Relaxed structures: Fd-3m Ge(111) on P-3m1 MgAl2C2(0001)

3 cells of Ge(111) on 4 of MgAl2C2(0001), with [11-2] along [11-20]; the film is strained by −2.9% and −2.9% in the plane and +1.7% along its normal. The learned potential PET-MAD placed the film on the substrate, for up to three pairs of terminations. DFT then relaxed up to 6 Å on each side of the interface, with the rest of the substrate held and the rest of the film rigid, and the same atoms of each slab alone.

The strained slab of Fd-3m Ge(111) alone (Ge42H3), relaxed in r2SCAN+rVV10:
45
Lattice="6.7324 0 0 -3.3662 5.8304 0 0 0 35.84" pbc="T T F"
Ge 1.677 0.973 6.551
Ge 5.036 2.92 6.551
Ge 1.673 4.862 7.602
Ge 3.834 1.138 7.798
Ge 0.463 2.767 7.794
Ge -2.632 4.871 7.797
Ge 3.917 0.979 10.262
Ge 0.55 2.919 10.261
Ge 3.919 4.865 10.261
Ge 6.158 0.971 11.161
Ge 2.791 2.932 11.159
Ge -0.559 4.867 11.159
Ge -0.569 0.986 13.6
Ge 2.798 2.929 13.6
Ge -0.568 4.873 13.6
Ge 1.675 0.986 14.471
Ge -1.691 2.929 14.471
Ge 1.675 4.873 14.471
Ge 1.676 0.986 16.921
Ge -1.691 2.929 16.921
Ge 1.676 4.873 16.921
Ge 3.92 0.986 17.792
Ge 0.553 2.929 17.792
Ge -2.813 4.873 17.792
Ge 3.92 0.986 20.242
Ge 0.554 2.929 20.242
Ge -2.813 4.873 20.242
Ge -0.569 0.986 21.113
Ge 2.798 2.929 21.113
Ge -0.569 4.873 21.113
Ge -0.562 0.986 23.56
Ge 2.804 2.929 23.56
Ge -0.562 4.873 23.56
Ge 1.682 0.987 24.432
Ge -1.684 2.931 24.432
Ge 1.682 4.874 24.432
Ge 1.687 0.992 26.873
Ge -1.679 2.935 26.873
Ge 1.687 4.879 26.873
Ge 3.931 0.992 27.706
Ge 0.565 2.936 27.706
Ge -2.801 4.879 27.706
H 3.937 0.995 29.246
H 0.571 2.939 29.246
H -2.795 4.882 29.246
